Relaxed point defects in SiGa2S2 (P-3m1)

Each is one defect in a periodic cell, named by the atoms that it adds and removes. Nearby atoms may have rearranged, and its site needn't be the most stable one. Unless it was free, the lattice is the bulk crystal's, which may come from another functional.

One interstitial Si atom (Ga72S72Si37, charge +2), relaxed in r2SCAN+rVV10:
181
Lattice="10.9819 0 0 5.491 9.5106 0 0 0 36.9355" pbc="T T T"
Si 7.316 0.039 1.148
Si 3.691 0.058 1.082
Si 10.943 0.052 1.082
Si 12.805 3.211 1.142
Si 7.311 6.32 1.084
Si 10.978 6.373 1.145
Si 14.628 6.37 1.141
Si 5.485 3.2 1.153
Si 9.142 3.2 1.155
Si 7.317 8.481 1.786
Si 3.643 2.145 2.007
Si 7.311 2.149 2.028
Si 10.981 2.142 2.003
Si 5.477 5.323 2.007
Si 9.144 5.324 2.008
Si 12.802 5.319 2.02
Si 10.969 8.49 2.001
Si 14.64 8.487 1.999
Ga 7.309 8.475 4.11
Ga 3.71 2.174 4.4
Ga 7.304 2.159 4.416
Ga 10.904 2.172 4.394
Ga 5.494 5.267 4.399
Ga 9.12 5.266 4.4
Ga 12.8 5.326 4.404
Ga 11.015 8.541 4.39
Ga 14.585 8.54 4.386
S 1.818 0.988 5.375
S 5.543 7.48 5.369
S 9.079 7.478 5.377
S 5.486 1.1 5.483
S 9.13 1.101 5.475
S 3.651 4.265 5.473
S 7.309 4.257 5.488
S 10.97 4.263 5.463
S 12.802 7.44 5.456
Si 7.328 8.526 7.055
S 1.836 3.148 8.644
S 5.498 3.158 8.636
S 9.157 3.153 8.632
S 3.67 6.326 8.649
S 12.812 9.492 8.631
S 10.982 6.323 8.654
S 7.326 6.356 8.678
S 5.532 9.483 8.672
S 9.12 9.476 8.672
Ga 5.542 1.067 9.7
Ga 9.097 1.069 9.702
Ga 3.665 4.211 9.701
Ga 7.333 4.177 9.7
Ga 10.984 4.205 9.702
Ga 12.817 7.382 9.702
Ga 1.834 1.103 9.781
Ga 5.454 7.357 9.768
Ga 9.192 7.353 9.769
Ga 5.487 1.014 12.145
Ga 9.182 1.02 12.144
Ga 3.671 4.195 12.137
Ga 7.341 4.225 12.141
Ga 11.002 4.193 12.137
Ga 12.832 7.361 12.137
Ga 1.846 1.036 12.207
Ga 5.499 7.362 12.196
Ga 9.169 7.365 12.199
S 7.332 2.091 13.114
S 3.687 2.091 13.177
S 10.984 2.089 13.178
S 5.503 5.241 13.171
S 9.171 5.244 13.174
S 12.825 5.253 13.158
S 7.331 8.427 13.187
S 11.007 8.43 13.169
S 14.649 8.436 13.169
S 1.83 1.056 16.232
S 5.496 1.058 16.229
S 9.151 1.057 16.226
S 3.664 4.226 16.233
S 7.321 4.222 16.23
S 10.984 4.223 16.235
S 5.491 7.398 16.233
S 9.153 7.398 16.242
S 12.816 7.398 16.237
Ga -0.001 -0.001 17.279
Ga 3.666 0.004 17.28
Ga 7.326 0 17.281
Ga 1.837 3.166 17.281
Ga 5.494 3.165 17.282
Ga 9.152 3.164 17.28
Ga 3.665 6.334 17.282
Ga 7.32 6.332 17.28
Ga 10.989 6.334 17.281
Ga 3.65 0.013 19.712
Ga 7.315 0.01 19.713
Ga 10.978 0.014 19.712
Ga 5.48 3.187 19.714
Ga 9.148 3.187 19.712
Ga 12.805 3.184 19.713
Ga 10.975 6.35 19.712
Ga 14.634 6.349 19.715
Ga 7.315 6.354 19.713
S 3.654 2.122 20.735
S 7.316 2.125 20.729
S 10.978 2.124 20.736
S 5.487 5.296 20.738
S 9.146 5.295 20.738
S 12.805 5.292 20.739
S 7.315 8.463 20.738
S 10.974 8.463 20.733
S 14.64 8.462 20.733
S 1.823 1.064 23.84
S 5.487 1.064 23.835
S 9.147 1.063 23.836
S 3.656 4.233 23.838
S 7.316 4.232 23.835
S 10.976 4.238 23.833
S 5.485 7.406 23.843
S 9.149 7.403 23.837
S 12.802 7.404 23.836
Ga 3.656 2.122 24.868
Ga 7.315 2.122 24.868
Ga 10.973 2.128 24.866
Ga 5.486 5.29 24.868
Ga 9.143 5.291 24.868
Ga 12.806 5.293 24.868
Ga 7.318 8.462 24.869
Ga 10.976 8.467 24.87
Ga 14.63 8.464 24.868
Ga 3.667 2.098 27.3
Ga 7.333 2.102 27.3
Ga 10.989 2.098 27.299
Ga 5.503 5.272 27.299
Ga 9.161 5.271 27.299
Ga 12.817 5.271 27.299
Ga 7.327 8.444 27.3
Ga 10.991 8.441 27.302
Ga 14.654 8.447 27.3
S 1.835 3.16 28.339
S 5.497 3.16 28.336
S 9.161 3.161 28.341
S 3.667 6.331 28.335
S 7.33 6.332 28.341
S 10.988 6.33 28.344
S 5.499 9.502 28.348
S 9.158 9.499 28.343
S 12.82 9.501 28.34
S 3.665 2.137 31.45
S 7.328 2.134 31.412
S 10.982 2.139 31.446
S 5.49 5.302 31.455
S 9.157 5.302 31.451
S 12.809 5.306 31.464
S 7.323 8.478 31.456
S 10.985 8.475 31.45
S 14.64 8.476 31.452
Ga 5.51 1.084 32.443
Ga 9.148 1.083 32.446
Ga 7.327 4.23 32.445
Ga 1.832 1.082 32.456
Ga 3.661 4.244 32.466
Ga 10.982 4.241 32.47
Ga 5.491 7.416 32.458
Ga 9.158 7.413 32.459
Ga 12.814 7.42 32.468
Si 5.507 1.094 34.838
Si 9.139 1.092 34.841
Si 7.318 4.228 34.841
Si 1.831 1.091 34.85
Si 3.66 4.253 34.865
Si 10.978 4.254 34.869
Si 5.485 7.416 34.852
Si 9.154 7.419 34.854
Si 12.81 7.427 34.867
Si 3.674 0.038 35.68
Si 7.32 0.033 35.728
Si 10.969 0.035 35.68
Si 5.485 3.197 35.732
Si 9.148 3.197 35.733
Si 12.809 3.2 35.728
Si 7.318 6.345 35.681
Si 10.979 6.37 35.73
Si 14.637 6.369 35.727

One interstitial Si atom (Ga72S72Si37, charge -2), loosely relaxed in r2SCAN+rVV10:
181
Lattice="10.9819 0 0 5.491 9.5106 0 0 0 36.9355" pbc="T T T"
Si 1.832 3.134 1.108
Si 5.493 3.136 1.112
Si 9.153 3.135 1.109
Si 3.662 6.305 1.111
Si 7.323 6.305 1.111
Si 10.983 6.307 1.114
Si 5.492 9.475 1.107
Si 9.153 9.475 1.115
Si 12.812 9.475 1.115
Si 3.66 2.081 1.969
Si 7.321 2.081 1.97
Si 10.982 2.079 1.965
Si 9.151 5.248 1.969
Si 12.812 5.248 1.968
Si 5.491 5.251 1.971
Si 7.319 8.421 1.968
Si 10.981 8.421 1.978
Si 14.643 8.421 1.968
Ga 10.981 2.074 4.349
Ga 3.654 2.08 4.355
Ga 7.32 2.08 4.356
Ga 9.143 5.245 4.353
Ga 12.815 5.243 4.351
Ga 5.486 5.251 4.357
Ga 7.309 8.421 4.352
Ga 10.977 8.422 4.366
Ga 14.649 8.419 4.351
S 12.819 7.355 5.35
S 1.827 1.017 5.362
S 5.489 1.026 5.361
S 9.154 1.018 5.358
S 3.662 4.187 5.367
S 7.316 4.188 5.366
S 10.981 4.184 5.351
S 5.49 7.356 5.37
S 9.14 7.355 5.352
S 10.971 6.326 8.203
S 9.124 3.08 8.34
S 9.167 9.413 8.258
S 12.771 9.407 8.256
S 1.832 3.075 8.352
S 5.478 3.088 8.383
S 3.657 6.243 8.39
S 7.306 6.244 8.385
S 5.488 9.416 8.374
Ga 10.965 4.243 9.32
Ga 1.882 0.937 9.41
Ga 5.478 0.939 9.368
Ga 9.079 0.937 9.392
Ga 3.631 4.122 9.434
Ga 7.325 4.124 9.432
Ga 5.481 7.323 9.435
Ga 9.171 7.33 9.355
Ga 12.768 7.325 9.357
Ga 10.985 4.142 11.729
Ga 1.903 0.904 11.84
Ga 5.502 0.938 11.816
Ga 9.111 0.914 11.814
Ga 9.167 7.259 11.801
Ga 12.812 7.267 11.8
Ga 3.65 4.092 11.869
Ga 7.356 4.089 11.871
Ga 5.498 7.285 11.87
Si 10.998 1.99 12.643
S 9.176 5.198 12.846
S 12.802 5.2 12.826
S 10.988 8.331 12.845
S 3.725 1.981 12.892
S 7.285 1.973 12.883
S 5.501 5.157 12.876
S 7.373 8.284 12.867
S 14.603 8.299 12.854
S 10.917 2.416 14.638
S 3.67 4.371 16.388
S 7.322 4.373 16.39
S 5.495 7.535 16.387
S 1.89 1.169 16.478
S 5.497 1.179 16.455
S 9.086 1.158 16.515
S 9.175 7.562 16.457
S 12.796 7.558 16.459
S 10.99 4.503 16.604
Ga 10.991 0.134 17.423
Ga 5.497 3.308 17.427
Ga 9.142 3.317 17.439
Ga 12.834 3.315 17.434
Ga 7.333 6.486 17.423
Ga 14.643 6.483 17.422
Ga 3.694 0.137 17.539
Ga 7.286 0.126 17.558
Ga 10.986 6.587 17.59
Ga 10.98 0.14 19.852
Ga 5.488 3.319 19.87
Ga 9.132 3.315 19.865
Ga 12.821 3.313 19.861
Ga 7.316 6.483 19.864
Ga 14.643 6.482 19.862
Ga 3.695 0.126 19.962
Ga 7.261 0.114 19.974
Ga 10.975 6.567 19.995
S 3.668 2.272 20.945
S 7.309 2.269 20.947
S 10.98 2.254 20.895
S 5.49 5.427 20.921
S 9.134 5.42 20.937
S 12.823 5.422 20.927
S 7.305 8.58 20.932
S 14.653 8.582 20.925
S 10.967 8.612 21.136
S 1.822 1.096 23.945
S 9.145 1.099 23.95
S 3.652 4.275 23.946
S 10.972 4.277 23.937
S 5.484 7.442 23.942
S 5.48 1.11 23.974
S 7.309 4.277 23.953
S 9.138 7.437 23.953
S 12.802 7.44 23.952
Ga 3.64 2.168 24.975
Ga 7.318 2.165 24.976
Ga 10.976 2.164 24.961
Ga 5.477 5.335 24.971
Ga 9.143 5.327 24.971
Ga 12.802 5.327 24.967
Ga 7.309 8.496 24.97
Ga 10.968 8.496 24.971
Ga 14.636 8.493 24.966
Ga 3.659 2.126 27.397
Ga 7.331 2.122 27.399
Ga 10.986 2.12 27.389
Ga 5.492 5.303 27.393
Ga 9.16 5.296 27.394
Ga 12.816 5.299 27.391
Ga 7.318 8.463 27.393
Ga 10.991 8.461 27.394
Ga 14.653 8.461 27.391
S 3.662 0.009 28.42
S 7.331 0.008 28.427
S 10.983 0.013 28.433
S 5.494 3.188 28.42
S 9.16 3.184 28.428
S 12.809 3.188 28.425
S 7.325 6.352 28.427
S 10.988 6.352 28.433
S 14.643 6.354 28.432
S 3.671 2.077 31.441
S 7.332 2.074 31.444
S 10.99 2.074 31.442
S 5.497 5.244 31.443
S 9.164 5.244 31.448
S 12.821 5.246 31.44
S 7.327 8.419 31.448
S 10.995 8.416 31.448
S 14.653 8.417 31.44
Ga 1.843 1.02 32.472
Ga 5.502 1.017 32.471
Ga 9.164 1.013 32.472
Ga 3.669 4.184 32.471
Ga 7.33 4.183 32.47
Ga 10.999 4.181 32.472
Ga 5.498 7.353 32.471
Ga 9.163 7.356 32.47
Ga 12.829 7.353 32.471
Si 1.84 1.017 34.849
Si 5.499 1.017 34.85
Si 9.158 1.017 34.85
Si 3.671 4.188 34.849
Si 7.328 4.188 34.848
Si 5.499 7.358 34.849
Si 9.16 7.36 34.849
Si 10.99 4.19 34.85
Si 12.82 7.36 34.85
Si 1.837 3.133 35.705
Si 5.498 3.132 35.709
Si 9.157 3.133 35.706
Si 3.667 6.303 35.708
Si 7.328 6.304 35.708
Si 10.988 6.306 35.711
Si 5.497 9.474 35.704
Si 9.159 9.473 35.711
Si 12.817 9.474 35.711

One interstitial Si atom (Ga72S72Si37, charge +1, atomic moments summing to 0.4 μB), relaxed in r2SCAN+rVV10:
181
Lattice="10.9819 0 0 5.491 9.5106 0 0 0 36.9355" pbc="T T T"
Si 3.677 0.04 1.102
Si 7.315 0.04 1.122
Si 10.956 0.035 1.1
Si 5.482 3.19 1.146
Si 9.141 3.19 1.144
Si 12.804 3.199 1.147
Si 7.311 6.325 1.102
Si 10.975 6.365 1.147
Si 14.629 6.363 1.143
Si 7.316 8.47 1.863
Si 3.645 2.136 2.01
Si 7.31 2.142 2.023
Si 10.974 2.134 2.003
Si 5.477 5.31 2.006
Si 9.142 5.308 2.006
Si 12.801 5.311 2.021
Si 10.981 8.489 1.989
Si 14.628 8.487 1.984
Ga 7.309 8.46 4.207
Ga 3.687 2.146 4.404
Ga 7.305 2.141 4.415
Ga 10.919 2.148 4.394
Ga 5.481 5.272 4.397
Ga 9.13 5.268 4.395
Ga 12.803 5.307 4.41
Ga 11.012 8.503 4.373
Ga 14.583 8.502 4.366
S 1.808 1.012 5.376
S 9.123 7.445 5.368
S 12.801 7.424 5.441
S 5.497 7.453 5.363
S 5.484 1.076 5.462
S 9.13 1.074 5.457
S 3.653 4.242 5.464
S 7.307 4.249 5.467
S 10.969 4.245 5.453
Si 7.313 8.473 7.201
S 7.328 0.006 8.623
S 5.496 3.165 8.629
S 9.149 3.173 8.627
S 12.815 3.18 8.627
S 3.668 6.348 8.634
S 10.989 6.35 8.632
S 5.554 9.492 8.648
S 9.108 9.5 8.639
S 7.33 6.38 8.677
Ga 1.841 1.114 9.733
Ga 5.578 1.072 9.719
Ga 9.066 1.093 9.714
Ga 7.325 4.14 9.715
Ga 3.671 4.229 9.677
Ga 10.976 4.233 9.675
Ga 5.45 7.384 9.744
Ga 9.209 7.395 9.743
Ga 12.818 7.411 9.681
Ga 3.677 4.219 12.111
Ga 10.995 4.222 12.109
Ga 12.825 7.389 12.118
Ga 1.851 1.051 12.156
Ga 5.544 1.065 12.159
Ga 9.136 1.068 12.153
Ga 7.342 4.207 12.157
Ga 5.503 7.39 12.166
Ga 9.174 7.398 12.167
S 3.684 2.112 13.15
S 10.993 2.112 13.143
S 12.825 5.275 13.134
S 7.339 2.131 13.248
S 5.503 5.272 13.156
S 9.173 5.28 13.158
S 7.334 8.452 13.169
S 11.007 8.452 13.166
S 14.648 8.454 13.155
S 1.831 1.056 16.246
S 5.495 1.057 16.246
S 9.154 1.057 16.24
S 3.667 4.223 16.243
S 7.323 4.226 16.247
S 10.984 4.22 16.246
S 5.494 7.398 16.251
S 9.152 7.398 16.259
S 12.818 7.398 16.252
Ga 0.001 0 17.288
Ga 3.665 0.004 17.289
Ga 7.328 0 17.287
Ga 1.839 3.166 17.285
Ga 5.496 3.166 17.29
Ga 9.154 3.164 17.287
Ga 3.667 6.331 17.287
Ga 7.321 6.332 17.292
Ga 10.989 6.331 17.285
Ga 3.649 0.007 19.722
Ga 7.315 0.005 19.72
Ga 10.981 0.008 19.721
Ga 5.48 3.185 19.722
Ga 9.151 3.184 19.72
Ga 12.806 3.181 19.719
Ga 7.316 6.359 19.724
Ga 10.976 6.352 19.718
Ga 14.635 6.352 19.72
S 3.654 2.118 20.746
S 7.317 2.121 20.737
S 10.98 2.119 20.747
S 5.487 5.296 20.747
S 9.147 5.294 20.746
S 12.806 5.291 20.744
S 10.975 8.462 20.747
S 14.642 8.462 20.747
S 7.316 8.464 20.762
S 1.822 1.067 23.832
S 5.486 1.068 23.829
S 9.147 1.066 23.829
S 3.655 4.236 23.833
S 7.316 4.236 23.83
S 10.975 4.241 23.827
S 5.485 7.411 23.834
S 9.147 7.408 23.83
S 12.803 7.41 23.829
Ga 3.654 2.124 24.864
Ga 7.316 2.124 24.864
Ga 10.972 2.13 24.862
Ga 5.485 5.295 24.864
Ga 9.144 5.296 24.864
Ga 12.805 5.298 24.863
Ga 7.317 8.467 24.865
Ga 10.974 8.47 24.866
Ga 14.631 8.467 24.865
Ga 3.666 2.102 27.297
Ga 7.333 2.104 27.298
Ga 10.988 2.101 27.296
Ga 5.502 5.277 27.296
Ga 9.16 5.274 27.297
Ga 12.817 5.277 27.295
Ga 7.325 8.448 27.298
Ga 10.992 8.445 27.299
Ga 14.653 8.45 27.298
S 1.834 3.165 28.33
S 5.497 3.165 28.329
S 9.161 3.164 28.335
S 3.667 6.335 28.329
S 7.329 6.336 28.334
S 10.988 6.333 28.336
S 5.496 9.505 28.342
S 9.158 9.503 28.334
S 12.82 9.505 28.336
S 3.661 2.129 31.44
S 7.324 2.124 31.417
S 10.986 2.133 31.441
S 5.489 5.289 31.448
S 9.155 5.291 31.446
S 10.983 8.462 31.448
S 12.81 5.293 31.451
S 7.323 8.466 31.458
S 14.64 8.464 31.452
Ga 5.5 1.071 32.447
Ga 9.153 1.074 32.449
Ga 1.834 1.074 32.462
Ga 3.659 4.233 32.469
Ga 7.325 4.223 32.452
Ga 10.984 4.236 32.474
Ga 5.491 7.4 32.465
Ga 9.158 7.399 32.468
Ga 12.811 7.401 32.472
Si 5.498 1.082 34.836
Si 9.148 1.08 34.838
Si 7.318 4.223 34.843
Si 1.832 1.079 34.855
Si 3.658 4.243 34.864
Si 10.98 4.244 34.869
Si 5.486 7.406 34.858
Si 9.153 7.409 34.86
Si 12.808 7.416 34.866
Si 3.67 0.025 35.697
Si 7.32 0.028 35.711
Si 10.973 0.022 35.696
Si 5.485 3.187 35.73
Si 9.148 3.185 35.728
Si 12.809 3.19 35.733
Si 7.318 6.338 35.697
Si 10.979 6.359 35.734
Si 14.636 6.359 35.73

One interstitial Si atom (Ga72S72Si37, charge -1, atomic moments summing to 0.6 μB), loosely relaxed in r2SCAN+rVV10:
181
Lattice="10.9819 0 0 5.491 9.5106 0 0 0 36.9355" pbc="T T T"
Si 1.827 3.135 1.108
Si 5.488 3.138 1.117
Si 9.149 3.136 1.109
Si 3.658 6.306 1.113
Si 7.318 6.307 1.112
Si 10.978 6.306 1.112
Si 5.488 9.477 1.106
Si 9.148 9.477 1.115
Si 12.808 9.477 1.115
Si 3.654 2.082 1.972
Si 7.318 2.082 1.974
Si 10.977 2.08 1.968
Si 12.808 5.25 1.969
Si 5.487 5.253 1.976
Si 9.146 5.25 1.971
Si 7.314 8.423 1.971
Si 10.976 8.421 1.976
Si 14.64 8.423 1.97
Ga 3.649 2.086 4.357
Ga 7.313 2.086 4.359
Ga 10.972 2.082 4.353
Ga 5.483 5.256 4.363
Ga 9.141 5.255 4.357
Ga 12.805 5.253 4.353
Ga 7.309 8.426 4.356
Ga 10.972 8.424 4.362
Ga 14.64 8.425 4.355
S 1.819 1.026 5.369
S 5.482 1.028 5.366
S 9.146 1.025 5.369
S 3.651 4.196 5.372
S 7.315 4.196 5.374
S 10.975 4.192 5.365
S 5.485 7.366 5.374
S 9.138 7.365 5.365
S 12.811 7.363 5.36
S 10.94 6.4 8.261
S 9.132 9.487 8.321
S 12.725 9.47 8.283
S 5.456 3.16 8.422
S 9.11 3.151 8.39
S 12.773 3.167 8.413
S 7.279 6.315 8.424
S 14.609 6.315 8.426
S 16.429 9.489 8.427
Ga 1.831 1.026 9.411
Ga 5.454 1.017 9.408
Ga 9.024 1.002 9.409
Ga 10.927 4.331 9.373
Ga 9.134 7.398 9.406
Ga 12.745 7.4 9.4
Ga 3.616 4.202 9.471
Ga 7.302 4.198 9.463
Ga 5.453 7.385 9.469
Ga 9.036 0.928 11.823
Ga 1.888 0.972 11.842
Ga 10.978 4.304 11.774
Ga 12.776 7.346 11.842
Ga 9.128 7.353 11.85
Ga 5.465 1.019 11.851
Ga 3.623 4.177 11.904
Ga 7.304 4.177 11.898
Ga 5.461 7.363 11.901
Si 10.896 2.115 12.564
S 3.669 2.058 12.92
S 7.256 2.052 12.906
S 5.464 5.244 12.926
S 9.125 5.284 12.891
S 12.787 5.286 12.894
S 7.322 8.394 12.907
S 10.953 8.417 12.888
S 14.571 8.37 12.906
S 11.313 2.058 14.545
S 5.532 1.088 16.422
S 3.691 4.269 16.367
S 7.352 4.275 16.369
S 5.525 7.443 16.366
S 9.205 7.454 16.432
S 12.831 7.452 16.426
S 9.139 1.082 16.477
S 11.012 4.337 16.509
S 1.97 1.038 16.603
Ga 0.031 0.017 17.438
Ga 1.888 3.229 17.448
Ga 5.525 3.218 17.409
Ga 9.165 3.224 17.441
Ga 3.695 6.383 17.405
Ga 7.354 6.385 17.409
Ga 7.328 0.036 17.5
Ga 11.014 6.429 17.515
Ga 3.793 0 17.557
Ga 5.505 3.233 19.849
Ga 7.337 6.404 19.847
Ga 14.655 6.404 19.846
Ga 7.308 0.039 19.927
Ga 10.99 0.042 19.86
Ga 9.151 3.239 19.863
Ga 12.839 3.245 19.867
Ga 11.007 6.451 19.935
Ga 3.74 0.036 19.965
S 3.688 2.183 20.918
S 7.329 2.179 20.913
S 10.998 2.17 20.874
S 5.506 5.345 20.883
S 9.162 5.349 20.907
S 12.843 5.347 20.923
S 7.341 8.504 20.907
S 14.662 8.499 20.92
S 11.023 8.507 21.069
S 1.832 1.115 23.925
S 5.487 1.115 23.942
S 9.146 1.114 23.93
S 3.654 4.287 23.927
S 7.319 4.288 23.934
S 10.981 4.281 23.931
S 5.488 7.452 23.928
S 9.144 7.457 23.939
S 12.815 7.455 23.946
Ga 3.654 2.179 24.956
Ga 7.318 2.178 24.955
Ga 10.981 2.168 24.951
Ga 5.483 5.342 24.953
Ga 9.15 5.343 24.955
Ga 12.808 5.34 24.959
Ga 7.31 8.517 24.956
Ga 10.976 8.512 24.959
Ga 14.648 8.515 24.958
Ga 3.663 2.148 27.382
Ga 10.993 2.148 27.38
Ga 7.33 2.15 27.381
Ga 5.499 5.314 27.378
Ga 9.159 5.311 27.381
Ga 12.82 5.309 27.383
Ga 7.328 8.489 27.382
Ga 10.988 8.486 27.384
Ga 14.654 8.486 27.383
S 3.666 0.035 28.416
S 7.328 0.036 28.409
S 10.99 0.038 28.415
S 5.494 3.204 28.411
S 9.161 3.202 28.417
S 12.818 3.202 28.424
S 7.329 6.374 28.41
S 10.987 6.371 28.413
S 14.648 6.371 28.41
S 3.666 2.081 31.438
S 7.325 2.081 31.441
S 10.987 2.081 31.442
S 5.495 5.252 31.438
S 9.154 5.253 31.441
S 12.819 5.252 31.441
S 7.326 8.421 31.438
S 10.986 8.424 31.44
S 14.647 8.421 31.44
Ga 1.839 1.02 32.464
Ga 5.496 1.023 32.467
Ga 9.157 1.02 32.465
Ga 3.67 4.189 32.465
Ga 7.325 4.189 32.465
Ga 10.989 4.191 32.463
Ga 5.497 7.36 32.464
Ga 9.158 7.363 32.465
Ga 12.819 7.362 32.466
Si 1.835 1.02 34.845
Si 5.493 1.022 34.849
Si 9.153 1.019 34.846
Si 3.665 4.19 34.847
Si 7.322 4.191 34.847
Si 10.986 4.192 34.845
Si 5.493 7.359 34.846
Si 9.154 7.363 34.847
Si 12.816 7.362 34.848
Si 1.832 3.135 35.705
Si 5.492 3.136 35.712
Si 9.153 3.136 35.704
Si 3.662 6.305 35.709
Si 7.322 6.306 35.708
Si 10.983 6.307 35.707
Si 5.492 9.476 35.703
Si 9.153 9.477 35.71
Si 12.812 9.477 35.71

One interstitial S atom (Ga72S73Si36, charge +2), relaxed in r2SCAN+rVV10:
181
Lattice="10.9819 0 0 5.491 9.5106 0 0 0 36.9355" pbc="T T T"
Si 7.3 0.013 1.15
Si 5.601 3.201 1.07
Si 9.069 3.211 1.065
Si 7.335 6.226 1.075
Si 9.286 9.436 1.116
Si 12.802 3.351 1.153
Si 3.669 6.347 1.165
Si 10.963 6.356 1.157
Si 16.316 9.447 1.154
S 1.835 1.083 1.642
Si 7.339 2.103 2.078
Si 3.824 2.176 2.078
Si 10.838 2.185 2.11
Si 5.479 5.281 2.065
Si 9.173 5.273 2.074
Si 7.324 8.289 2.051
Si 12.798 5.398 2.159
Si 11.06 8.422 2.159
Si 14.532 8.432 2.15
Ga 7.315 8.408 4.449
Ga 3.704 2.146 4.478
Ga 7.322 2.123 4.484
Ga 10.94 2.141 4.504
Ga 5.493 5.28 4.47
Ga 9.149 5.283 4.479
Ga 14.616 8.464 4.547
Ga 12.803 5.32 4.555
Ga 10.994 8.459 4.557
S 1.838 1.049 5.378
S 5.503 1.072 5.518
S 9.138 1.07 5.53
S 3.667 4.24 5.504
S 7.322 4.23 5.486
S 10.971 4.238 5.522
S 5.486 7.388 5.485
S 9.145 7.389 5.496
S 12.81 7.41 5.591
S 3.653 0.012 8.574
S 7.316 0.014 8.59
S 10.979 0.009 8.572
S 5.484 3.181 8.581
S 9.144 3.18 8.589
S 12.809 3.179 8.579
S 7.313 6.353 8.583
S 10.977 6.351 8.59
S 14.638 6.35 8.585
Ga 1.822 1.066 9.629
Ga 5.478 1.07 9.632
Ga 9.151 1.066 9.634
Ga 3.655 4.239 9.633
Ga 7.31 4.243 9.634
Ga 10.976 4.237 9.633
Ga 5.484 7.413 9.633
Ga 9.141 7.413 9.631
Ga 12.808 7.413 9.636
Ga 1.843 1.046 12.065
Ga 5.498 1.044 12.066
Ga 9.159 1.048 12.067
Ga 3.668 4.218 12.067
Ga 7.331 4.222 12.067
Ga 10.988 4.22 12.066
Ga 5.504 7.384 12.068
Ga 9.156 7.388 12.066
Ga 12.818 7.389 12.069
S 3.671 2.106 13.091
S 7.326 2.109 13.086
S 10.99 2.105 13.085
S 5.498 5.273 13.093
S 9.159 5.278 13.093
S 12.818 5.277 13.089
S 7.328 8.449 13.093
S 10.985 8.446 13.091
S 14.653 8.447 13.086
S 1.833 1.052 16.218
S 5.497 1.051 16.216
S 9.155 1.054 16.212
S 3.665 4.223 16.216
S 7.325 4.221 16.214
S 10.986 4.221 16.215
S 5.496 7.392 16.218
S 9.155 7.392 16.224
S 12.815 7.392 16.218
Ga 1.837 3.163 17.253
Ga 5.496 3.163 17.251
Ga 9.157 3.162 17.252
Ga 3.667 6.332 17.253
Ga 7.325 6.328 17.254
Ga 10.989 6.33 17.255
Ga 5.494 9.504 17.253
Ga 9.158 9.507 17.254
Ga 12.82 9.504 17.252
Ga 3.653 0.005 19.687
Ga 7.317 0.006 19.685
Ga 10.978 0.008 19.687
Ga 5.483 3.181 19.684
Ga 9.149 3.179 19.686
Ga 12.809 3.181 19.688
Ga 10.976 6.349 19.689
Ga 14.636 6.345 19.688
Ga 7.318 6.352 19.688
S 3.658 2.116 20.719
S 7.316 2.12 20.714
S 10.981 2.119 20.72
S 5.49 5.29 20.721
S 9.148 5.288 20.722
S 12.807 5.29 20.723
S 7.317 8.46 20.726
S 10.979 8.46 20.722
S 14.64 8.457 20.719
S 1.822 1.063 23.847
S 5.485 1.067 23.845
S 9.148 1.065 23.846
S 3.659 4.23 23.849
S 7.314 4.232 23.843
S 10.973 4.237 23.844
S 9.145 7.403 23.848
S 5.487 7.405 23.852
S 12.801 7.405 23.851
Ga 3.653 2.119 24.875
Ga 7.315 2.122 24.872
Ga 10.974 2.126 24.872
Ga 5.486 5.29 24.874
Ga 9.14 5.29 24.872
Ga 12.806 5.289 24.87
Ga 7.316 8.464 24.875
Ga 10.972 8.469 24.873
Ga 14.633 8.465 24.871
Ga 3.668 2.098 27.31
Ga 7.332 2.101 27.308
Ga 10.986 2.1 27.307
Ga 5.502 5.269 27.309
Ga 9.161 5.268 27.307
Ga 12.815 5.27 27.303
Ga 7.326 8.442 27.309
Ga 10.992 8.439 27.306
Ga 14.65 8.446 27.304
S 3.665 6.33 28.344
S 1.834 3.161 28.351
S 5.498 3.158 28.358
S 9.158 3.16 28.359
S 7.33 6.329 28.357
S 10.988 6.328 28.355
S 5.495 9.501 28.357
S 9.159 9.497 28.354
S 12.819 9.501 28.353
S 7.325 2.085 31.42
S 5.486 5.283 31.435
S 9.172 5.29 31.42
S 10.995 8.436 31.441
S 3.648 2.104 31.492
S 10.998 2.102 31.494
S 12.817 5.278 31.452
S 14.646 8.438 31.452
S 7.323 8.47 31.496
Ga 5.5 1.035 32.443
Ga 7.336 4.213 32.382
Ga 9.15 1.036 32.453
Ga 1.835 1.054 32.546
Ga 3.667 4.228 32.465
Ga 10.987 4.23 32.46
Ga 5.493 7.382 32.466
Ga 9.165 7.388 32.451
Ga 12.82 7.383 32.466
Si 5.508 1.045 34.835
Si 9.14 1.036 34.849
Si 7.333 4.212 34.764
Si 9.163 7.381 34.845
Si 3.676 4.238 34.867
Si 10.986 4.246 34.859
Si 5.492 7.38 34.866
Si 12.819 7.391 34.87
Si 1.826 1.062 34.962
Si 5.522 3.168 35.672
Si 9.146 3.167 35.666
Si 12.817 3.215 35.746
Si 7.332 6.303 35.675
Si 10.986 6.351 35.745
Si 9.184 9.492 35.715
Si 12.807 9.504 35.738
Si 16.44 9.488 35.746
Si 14.643 6.344 35.752
